Relaxed crystal structures

FeCo4 (I4/m), relaxed in r2SCAN:
{"group": "I4/m", "cell": {"a": 5.553, "c": 3.571}, "sites": [["Fe", "2a", 0, 0, 0], ["Co", "8h", 0.198, 0.4042, 0]]}
